Relaxed point defects in Ag2HgSiSe4 (I-42m)

Each is one defect in a periodic cell, named by the atoms that it adds and removes. Nearby atoms may have rearranged, and its site needn't be the most stable one. Unless it was free, the lattice is the bulk crystal's, which may come from another functional.

As in place of one Se atom (Ag32AsHg16Se63Si16, charge -1), relaxed in r2SCAN:
128
Lattice="11.7217 11.7217 0 -11.7217 11.7217 0 0 11.7217 12.048" pbc="T T T"
Hg 0.001 5.804 0.013
Hg -5.909 11.715 0.01
Hg 5.834 11.679 0.001
Si -8.804 14.63 0.017
Hg 5.828 17.541 0.003
Hg -5.883 17.552 0.034
Si -2.936 20.494 0.004
Hg -0.012 23.425 0.098
Se 1.638 4.193 1.427
Se -1.611 7.522 1.382
Se 4.211 7.501 1.418
Se -4.191 10.09 1.382
Se 1.661 10.077 1.39
Se 7.522 10.077 1.407
Se -7.504 13.357 1.425
Se -1.626 13.369 1.396
Se 4.234 13.375 1.395
Se 10.089 13.423 1.411
Se -4.208 15.912 1.415
Se 1.663 15.935 1.391
Se 7.503 15.924 1.389
Se -1.623 19.235 1.408
Se 4.222 19.215 1.391
Se 1.71 21.796 1.409
Ag -2.962 5.936 2.941
Ag -5.819 8.801 2.959
Ag 0.018 8.845 3.022
Ag 5.864 8.831 3.017
Ag 2.953 11.748 3.005
Ag -2.908 11.755 3.01
Ag 8.837 11.757 3
Ag 0.01 14.703 3.015
Ag 5.876 14.676 3.037
Ag -8.75 17.559 3.04
Ag -2.915 17.603 2.997
Ag 2.927 17.615 3.02
Ag 0.015 20.596 3.009
Ag -5.895 14.717 3.054
Ag 11.677 14.734 3.144
Ag 3.01 23.414 3.109
As 1.166 24.598 4.353
Se 1.26 7.129 4.605
Se -1.311 10.417 4.64
Se 4.556 10.426 4.637
Se -4.59 12.975 4.609
Se 1.271 12.991 4.604
Se 7.147 12.991 4.626
Se -1.303 16.283 4.635
Se 4.553 16.282 4.628
Se -4.608 18.829 4.6
Se 7.126 18.85 4.622
Se 1.268 18.865 4.622
Se -1.35 22.105 4.649
Se -7.202 16.248 4.709
Se 10.344 16.381 4.653
Se 4.643 22.072 4.663
Hg 2.662 26.102 5.729
Si -0.006 11.703 6.012
Hg -2.976 14.616 6.015
Hg 2.91 14.62 6.032
Si -5.879 17.551 6.022
Si 0 17.566 6.02
Si 5.853 17.56 6.022
Hg -8.817 20.46 6.017
Hg -2.98 20.453 6.003
Si -5.861 23.431 6.021
Si 0.011 23.433 5.968
Si -0.011 29.307 6.046
Hg 2.889 20.528 6.06
Hg 8.762 20.465 6.077
Si 5.877 23.416 6.053
Hg -2.892 26.327 6.055
Se 1.314 10.451 7.413
Se -1.261 13.015 7.413
Se 4.59 13.005 7.428
Se -4.542 16.319 7.427
Se 1.304 16.3 7.428
Se 7.163 16.293 7.416
Se -7.115 18.879 7.427
Se -1.269 18.86 7.417
Se 4.582 18.858 7.418
Se -4.556 22.167 7.419
Se 1.278 22.165 7.443
Se -1.255 24.707 7.435
Se 4.599 24.752 7.366
Se 1.333 28.026 7.358
Se 10.458 18.894 7.458
Se 7.198 22.162 7.457
Ag -5.863 14.688 8.99
Ag 0.019 14.678 9.041
Ag 5.873 14.691 9.031
Ag -8.795 17.611 8.996
Ag -2.914 17.641 9.048
Ag 2.952 17.613 9.049
Ag 8.797 17.611 9.04
Ag 0.004 20.53 9.031
Ag 5.87 20.53 9.022
Ag -5.835 20.554 9.025
Ag -2.922 23.49 9.039
Ag 2.976 23.516 8.986
Ag 0.054 26.441 8.976
Ag 0.027 8.863 9.052
Ag -2.882 11.779 9.065
Ag 2.937 11.768 9.055
Se -1.67 15.923 10.633
Se -7.519 21.77 10.635
Se -1.66 21.784 10.631
Se 4.19 21.779 10.627
Se 1.633 25.076 10.634
Se 7.463 25.081 10.638
Se -1.656 27.623 10.627
Se 4.192 27.64 10.622
Se 1.627 30.915 10.637
Se 1.621 13.35 10.678
Se 4.2 15.914 10.661
Se -4.24 19.217 10.662
Se 1.627 19.209 10.656
Se 7.487 19.209 10.667
Se 10.074 21.796 10.677
Se -4.238 25.074 10.656
Si -2.933 20.499 12.038
Si 2.926 20.491 12.043
Hg -0.01 23.425 12.033
Si -2.938 26.353 12.045
Si 2.925 26.353 12.035
Si 8.768 26.351 12.026
Hg -0.037 29.27 12.045
Si 2.918 32.199 12.027

As in place of one Se atom (Ag32AsHg16Se63Si16, atomic moments summing to 0.7 μB), relaxed in r2SCAN:
128
Lattice="11.7217 11.7217 0 -11.7217 11.7217 0 0 11.7217 12.048" pbc="T T T"
Si -2.944 8.761 0.019
Si 2.922 8.77 0.003
Hg -0.021 11.691 0.002
Hg 5.827 11.677 0.005
Si -2.939 14.63 0.002
Si 2.922 14.63 0.004
Si 8.782 14.632 0.006
Hg -5.897 17.536 0.01
Hg -0.035 17.536 0.003
Hg 5.834 17.542 0.016
Si -2.939 20.49 0.001
Hg -0.027 23.396 0.006
Se 1.684 4.235 1.389
Se -1.636 7.497 1.42
Se 4.233 7.509 1.402
Se -4.214 10.062 1.416
Se 1.661 10.074 1.403
Se 7.526 10.079 1.402
Se -7.468 13.381 1.388
Se -1.627 13.374 1.404
Se 4.236 13.375 1.407
Se 10.1 13.372 1.403
Se -4.205 15.932 1.403
Se 1.662 15.936 1.406
Se 7.539 15.943 1.415
Se -1.619 19.241 1.402
Se 4.244 19.247 1.411
Se 1.671 21.795 1.397
Ag 0.038 2.983 3.018
Ag 0.006 8.839 3.021
Ag 5.87 8.839 3.023
Ag 2.956 11.749 3.008
Ag -8.762 11.767 3.011
Ag -2.913 11.751 2.997
Ag -5.875 14.74 3.049
Ag 0.008 14.703 3.029
Ag 5.875 14.703 3.022
Ag -8.719 17.592 3.039
Ag -2.905 17.611 2.996
Ag 2.955 17.619 2.999
Ag 0.006 20.586 3.026
Ag -2.888 23.464 3.014
Ag -2.864 5.847 3.061
Ag 5.838 20.59 3.074
As 1.228 24.663 4.448
Se 1.263 7.115 4.601
Se -1.308 10.428 4.629
Se 4.547 10.414 4.643
Se -4.608 12.981 4.605
Se 1.266 12.984 4.615
Se 7.117 12.973 4.605
Se -1.318 16.277 4.644
Se 4.546 16.279 4.635
Se -4.605 18.83 4.606
Se 1.251 18.836 4.604
Se 7.131 18.843 4.594
Se 10.441 16.218 4.673
Se -7.196 16.254 4.705
Se -1.34 22.114 4.661
Se 4.497 22.157 4.668
Hg 2.72 26.177 5.844
Si -0.011 11.699 6.028
Hg -2.983 14.609 6.026
Hg 2.896 14.608 6.034
Si -5.876 17.55 6.034
Si -0.017 17.555 6.028
Si 5.85 17.562 6.01
Hg -2.99 20.443 6.016
Hg -8.821 20.451 6.025
Hg 8.77 20.485 6.026
Si -5.874 23.414 6.028
Si -0.017 23.426 6.008
Si 5.838 23.449 6.044
Si 0.019 29.276 6.043
Hg 2.847 20.44 6.066
Hg -2.997 26.291 6.068
Se 1.306 10.438 7.422
Se -1.279 13.001 7.425
Se 4.593 13.007 7.428
Se -4.539 16.319 7.44
Se 1.306 16.306 7.429
Se 7.169 16.32 7.42
Se -7.114 18.88 7.436
Se -1.262 18.869 7.43
Se 4.599 18.873 7.419
Se 10.44 18.862 7.409
Se -4.551 22.172 7.429
Se 1.299 22.181 7.435
Se 7.155 22.155 7.411
Se -1.268 24.724 7.438
Se 4.603 24.781 7.409
Se 1.356 28.048 7.412
Ag 0.018 8.811 9.02
Ag -2.937 11.758 9.044
Ag 2.939 11.765 9.046
Ag -5.826 14.694 9.037
Ag 0.017 14.678 9.02
Ag 5.891 14.686 9.019
Ag 2.944 17.633 9.045
Ag -5.828 20.55 9.03
Ag 0.019 20.552 9.028
Ag 5.884 20.55 9.043
Ag 2.969 23.526 9.017
Ag 0.057 26.433 8.988
Ag -8.767 17.64 9.055
Ag -2.91 17.639 9.058
Ag -2.91 23.479 9.057
Ag -2.904 29.347 9.061
Se -1.658 15.91 10.642
Se 4.197 15.91 10.626
Se -7.527 21.774 10.635
Se 4.184 21.782 10.631
Se 10.056 21.773 10.633
Se -1.655 27.62 10.63
Se 4.203 27.64 10.647
Se 1.617 13.349 10.661
Se -4.241 19.21 10.672
Se 1.622 19.213 10.658
Se 7.481 19.207 10.664
Se -1.666 21.766 10.656
Se -4.24 25.074 10.657
Se 1.623 25.079 10.654
Se 7.485 25.071 10.67
Se 1.617 30.93 10.663
Hg -0.036 17.555 12.044
Hg -5.877 23.392 12.036
Si -8.796 26.35 12.042
Si 2.924 32.204 12.046

Al in place of one Si atom (Ag12AlHg6Se24Si5, charge +1), relaxed in r2SCAN+rVV10:
48
Lattice="2.9114 -8.7343 -5.9948 2.9114 8.7343 -5.9948 8.7343 -2.9114 5.9948" pbc="T T T"
Ag 5.809 -2.657 -9.071
Se 7.113 1.311 -7.684
Se 6.945 -4.519 -7.566
Se 4.292 -1.401 -7.46
Se 10.208 -1.25 -7.352
Se 4.509 4.387 -7.32
Hg 8.924 -3.358 -6.391
Al 5.783 -0.047 -6.335
Si 5.829 -5.812 -5.995
Si 11.594 -0.029 -5.971
Hg 8.539 2.696 -5.995
Si 5.78 5.729 -5.944
Se 7.298 -6.986 -4.726
Se 4.722 -4.336 -4.655
Se 13.058 -1.162 -4.652
Se 10.392 -4.513 -4.552
Se 10.362 1.296 -4.57
Se 7.151 4.532 -4.568
Se 4.624 7.164 -4.606
Se 6.848 -0.814 -4.303
Se 5.024 0.898 -4.25
Ag 6.011 -8.58 -3.198
Ag 11.835 -2.82 -3.196
Ag 3.049 -5.554 -3.146
Ag 8.709 -5.673 -2.91
Ag 6.082 -2.832 -2.912
Ag 2.956 0.16 -2.895
Ag 5.904 2.991 -2.894
Ag 8.698 5.895 -2.881
Ag 8.904 0.03 -2.817
Se 4.076 -1.797 -1.475
Se 9.903 -7.495 -1.44
Se 10.025 -1.861 -1.419
Se 9.958 4.089 -1.427
Se 1.57 1.627 -1.316
Se 7.429 1.571 -1.3
Se 7.378 -4.262 -1.225
Hg 11.183 0.165 -0.309
Hg 5.706 -0.232 -0.081
Hg 11.475 -5.935 0.017
Hg 11.547 5.677 -0.038
Si 8.688 -2.973 0.121
Si 8.701 2.869 0.064
Se 10.086 -4.137 1.505
Se 7.443 -1.616 1.46
Se 10.019 1.68 1.49
Ag 8.849 -5.858 3.002
Ag 8.757 0.012 3.037

Al in place of one Si atom (Ag32AlHg16Se64Si15, charge -1), relaxed in r2SCAN+rVV10:
128
Lattice="11.6458 11.6458 0 -11.6458 11.6458 0 0 11.6458 11.9897" pbc="T T T"
Hg -0.086 5.687 0.017
Si -2.936 8.694 0.005
Si 2.893 8.689 0.006
Hg -5.921 11.522 0.014
Hg 5.724 11.505 0.017
Si -2.94 14.522 0.005
Si 2.892 14.522 -0.001
Hg -5.916 17.34 0.011
Hg -0.108 17.337 0.02
Hg 5.731 17.343 0.017
Hg -0.099 23.161 0.059
Se 1.69 4.219 1.399
Se -1.576 7.482 1.392
Se 4.249 7.481 1.403
Se -4.144 10.039 1.409
Se 1.682 10.046 1.398
Se 7.503 10.034 1.393
Se -7.391 13.318 1.38
Se -1.57 13.306 1.382
Se 4.252 13.312 1.389
Se 10.064 13.326 1.396
Se -4.141 15.867 1.418
Se 1.687 15.867 1.406
Se 7.511 15.869 1.404
Se -1.579 19.134 1.378
Se 4.252 19.137 1.387
Se 1.701 21.684 1.409
Ag 0.012 3.06 3.027
Ag -2.801 5.878 3.013
Ag -5.817 8.872 3.02
Ag 0.014 8.868 3.003
Ag 5.845 8.864 3.016
Ag -8.607 11.704 3.007
Ag -2.806 11.704 2.991
Ag 3.005 11.709 2.993
Ag 8.77 11.757 2.991
Ag -5.815 14.686 3.02
Ag 0.02 14.675 3.004
Ag 5.844 14.69 3.008
Ag -8.634 17.515 3.011
Ag -2.805 17.54 3.005
Ag 3.013 17.538 2.998
Ag 0.055 20.473 3.005
Se 1.218 7.058 4.528
Se -4.595 12.869 4.528
Se 1.225 12.877 4.545
Se -4.615 18.684 4.534
Se 7.044 18.7 4.531
Se -1.379 21.949 4.537
Se 1.238 24.534 4.455
Se 4.475 10.329 4.649
Se 7.028 12.909 4.569
Se -1.336 16.138 4.647
Se 1.246 18.689 4.561
Se -1.348 10.317 4.661
Se -7.171 16.137 4.673
Se 4.473 16.141 4.65
Se 10.283 16.138 4.683
Se 4.469 21.947 4.683
Hg -2.946 20.304 5.841
Hg 2.773 26.019 5.92
Si -0.022 11.608 5.992
Hg -3.011 14.438 5.985
Hg 2.824 14.436 6.031
Si -5.846 17.43 5.998
Si -0.023 17.436 5.996
Si 5.8 17.431 5.985
Hg -8.816 20.246 5.984
Hg 8.633 20.24 6.031
Al -0.03 23.239 5.999
Si -5.839 23.252 6
Si 5.795 23.253 5.986
Si -0.018 29.07 5.986
Hg 2.746 20.284 6.128
Hg -2.967 26.004 6.123
Se 1.341 10.395 7.375
Se 4.588 12.946 7.411
Se -1.23 12.956 7.393
Se -4.477 16.227 7.385
Se 1.329 16.215 7.392
Se 7.16 16.222 7.367
Se -7.047 18.781 7.404
Se -1.253 18.778 7.369
Se 4.597 18.771 7.388
Se 10.429 18.779 7.401
Se -4.479 22.022 7.353
Se 7.164 22.051 7.384
Se 4.606 24.625 7.373
Se 1.369 27.875 7.353
Se 1.362 22.019 7.491
Se -1.247 24.621 7.501
Ag -2.891 11.773 9.005
Ag 2.92 11.767 9.01
Ag -5.725 14.627 8.985
Ag 0.099 14.61 9
Ag -8.716 17.592 8.998
Ag -2.887 17.607 9.002
Ag 2.928 17.601 8.994
Ag 8.759 17.574 8.985
Ag -11.545 20.446 8.995
Ag 0.064 20.398 9
Ag 5.911 20.44 8.975
Ag -5.715 20.455 8.986
Ag -2.934 23.393 9.011
Ag 2.972 23.439 8.997
Ag -5.717 26.266 8.98
Ag 0.117 26.312 8.977
Se -1.693 15.788 10.528
Se 4.135 15.786 10.521
Se -7.511 21.605 10.528
Se -1.7 21.601 10.534
Se 4.136 21.599 10.54
Se 9.961 21.615 10.536
Se -1.695 27.431 10.542
Se 4.136 27.434 10.534
Se 7.391 19.047 10.627
Se -4.259 19.056 10.648
Se 1.578 24.893 10.631
Se 7.382 24.877 10.646
Se 1.565 30.692 10.647
Se 1.563 13.225 10.658
Se 1.572 19.042 10.663
Se -4.27 24.884 10.662
Si 8.707 20.337 11.972
Hg -0.083 23.174 11.958
Si -8.753 26.168 11.981
Si 8.709 26.166 11.98
Si 2.889 31.985 11.979

Al in place of one Si atom (Ag32AlHg16Se64Si15, atomic moments summing to 0.8 μB), relaxed in r2SCAN+rVV10:
128
Lattice="11.6458 11.6458 0 -11.6458 11.6458 0 0 11.6458 11.9897" pbc="T T T"
Hg -0.083 5.687 0.039
Si -2.937 8.689 0.003
Si 2.893 8.686 0.005
Hg -5.921 11.524 0.036
Hg 5.728 11.507 0.043
Si -2.942 14.517 0.004
Hg -5.914 17.343 0.038
Hg -0.108 17.337 0.045
Hg 5.732 17.34 0.037
Hg -0.097 23.164 0.078
Se 1.695 4.211 1.403
Se -1.589 7.47 1.399
Se 4.24 7.475 1.409
Se -4.141 10.034 1.412
Se 1.686 10.042 1.4
Se 7.515 10.034 1.398
Se -7.406 13.309 1.389
Se -1.581 13.299 1.388
Se 4.243 13.308 1.395
Se 10.056 13.323 1.398
Se -4.138 15.862 1.42
Se 1.696 15.866 1.406
Se 7.52 15.865 1.402
Se -1.586 19.131 1.39
Se 4.245 19.13 1.392
Se 1.714 21.682 1.402
Ag 0.013 3.059 3.019
Ag -2.808 5.871 3.035
Ag -5.816 8.872 3.012
Ag 0.012 8.861 2.986
Ag 5.847 8.861 2.997
Ag -8.605 11.692 3.033
Ag -2.812 11.701 3.009
Ag 2.994 11.707 3.007
Ag 8.751 11.775 3.014
Ag -5.819 14.676 3.003
Ag 0.026 14.665 2.985
Ag 5.853 14.682 2.993
Ag -8.649 17.514 3.022
Ag -2.814 17.535 3.017
Ag 2.999 17.543 3.018
Ag 0.082 20.459 2.99
Se 1.224 7.071 4.54
Se -4.592 12.884 4.539
Se -4.616 18.69 4.535
Se 7.051 18.713 4.541
Se -1.367 21.944 4.516
Se 1.253 24.553 4.468
Se 4.485 10.325 4.643
Se 1.233 12.89 4.554
Se 7.037 12.927 4.59
Se -1.324 16.135 4.64
Se 4.481 16.134 4.645
Se 1.258 18.71 4.585
Se -1.339 10.311 4.655
Se -7.157 16.143 4.663
Se 10.29 16.131 4.685
Se 4.478 21.938 4.689
Hg -2.953 20.321 5.828
Hg 2.795 26.058 5.924
Si -0.02 11.612 5.986
Hg -2.998 14.458 6.001
Si -5.841 17.436 6.002
Si -0.022 17.438 5.994
Si 5.802 17.434 5.975
Hg -8.809 20.27 6.003
Hg 8.642 20.263 6.05
Al -0.031 23.241 5.995
Si -5.842 23.257 5.998
Si 5.803 23.261 5.986
Si -0.016 29.082 5.984
Hg 2.823 14.447 6.059
Hg 2.782 20.288 6.167
Hg -2.971 26.044 6.162
Se -4.492 22.005 7.348
Se 1.324 10.39 7.384
Se 4.594 12.947 7.416
Se -1.228 12.957 7.392
Se -4.495 16.218 7.399
Se 1.314 16.215 7.405
Se 7.14 16.226 7.385
Se -7.047 18.78 7.41
Se -1.265 18.784 7.354
Se 4.613 18.767 7.403
Se 10.431 18.781 7.405
Se 7.15 22.049 7.396
Se 4.599 24.62 7.376
Se 1.347 27.863 7.362
Se 1.334 21.998 7.5
Se -1.258 24.613 7.505
Ag -2.88 11.762 8.995
Ag 2.921 11.751 8.996
Ag -5.743 14.614 9.003
Ag 0.088 14.598 9.02
Ag -8.718 17.569 8.981
Ag -2.88 17.597 8.985
Ag 2.931 17.593 8.989
Ag 8.765 17.571 8.98
Ag -11.549 20.444 9.02
Ag -5.715 20.446 9.004
Ag 0.033 20.373 9.02
Ag 5.91 20.446 9.008
Ag -2.95 23.362 8.994
Ag 2.965 23.416 8.976
Ag -5.721 26.26 9.008
Ag 0.095 26.306 8.996
Se -1.69 15.796 10.535
Se 4.14 15.794 10.534
Se -7.502 21.607 10.533
Se -1.698 21.608 10.549
Se 9.964 21.618 10.548
Se 4.137 27.438 10.545
Se 7.394 19.035 10.634
Se 4.135 21.606 10.552
Se 1.582 24.88 10.625
Se 7.387 24.865 10.644
Se -1.698 27.437 10.554
Se 1.574 30.676 10.647
Se 1.569 13.212 10.657
Se -4.252 19.04 10.651
Se 1.576 19.032 10.664
Se -4.263 24.869 10.662
Hg -0.077 23.181 11.98
Si -8.751 26.164 11.974
Si 2.89 26.162 11.983
Si 8.709 26.163 11.97
Si -2.937 31.978 11.971
Si 2.896 31.977 11.97

One Si vacancy (Ag16Hg8Se32Si7), relaxed in r2SCAN+rVV10:
63
Lattice="-11.6458 0 0 0 -11.6458 0 17.4687 17.4687 11.9897" pbc="T T T"
Si -2.843 -8.731 0.041
Si -2.918 -2.909 0.023
Si -8.732 -2.841 0.043
Hg 0.011 -5.783 0.057
Hg -5.791 0.031 0.054
Hg 0.018 0.028 0.2
Se -4.215 -7.435 1.326
Se -7.438 -4.209 1.336
Se 1.672 -7.416 1.398
Se -1.748 -4.28 1.45
Se -4.257 -1.7 1.445
Se -7.434 1.672 1.401
Se 1.771 -1.503 1.558
Se -1.513 1.77 1.561
Ag 0.018 -2.979 2.811
Ag -2.898 -0.022 2.89
Ag -5.827 3.027 3.039
Ag -2.908 -6.068 3.149
Ag 3.034 -5.831 3.05
Ag -6.032 -2.876 3.112
Ag 0.573 2.619 3.246
Ag 2.619 0.57 3.266
Se -4.562 -4.551 4.522
Se -1.312 -1.39 4.475
Se -4.538 1.264 4.545
Se 1.272 -4.542 4.557
Se 4.35 -1.123 4.552
Se -1.116 4.341 4.554
Se 4.495 4.486 4.725
Hg 2.373 2.387 5.308
Hg -2.966 -2.967 5.942
Se -0.004 0.006 5.99
Si 5.75 0.059 5.968
Hg 8.681 2.911 5.974
Si 0.06 5.745 5.971
Si 5.813 5.819 5.955
Hg 2.91 8.696 5.977
Se 4.406 1.409 7.207
Se 1.414 4.403 7.212
Se 10.435 7.105 7.323
Se 7.119 10.441 7.319
Se 7.154 4.608 7.389
Se 4.592 7.149 7.391
Se 1.305 10.321 7.549
Se 10.295 1.309 7.552
Ag 5.662 2.997 8.84
Ag 3.004 5.645 8.86
Ag 11.639 3.112 8.957
Ag 8.773 5.956 8.978
Ag 5.949 8.779 8.954
Ag 3.113 11.658 8.972
Ag 11.745 8.561 9.123
Ag 8.561 11.738 9.15
Se 10.019 10.01 10.512
Se 13.325 13.339 10.502
Se 10 4.263 10.604
Se 13.457 7.326 10.637
Se 7.441 7.456 10.645
Se 4.263 9.998 10.6
Se 7.32 13.459 10.645
Se 4.25 4.231 10.712
Hg 11.682 11.694 11.827
Si 8.761 8.768 11.978
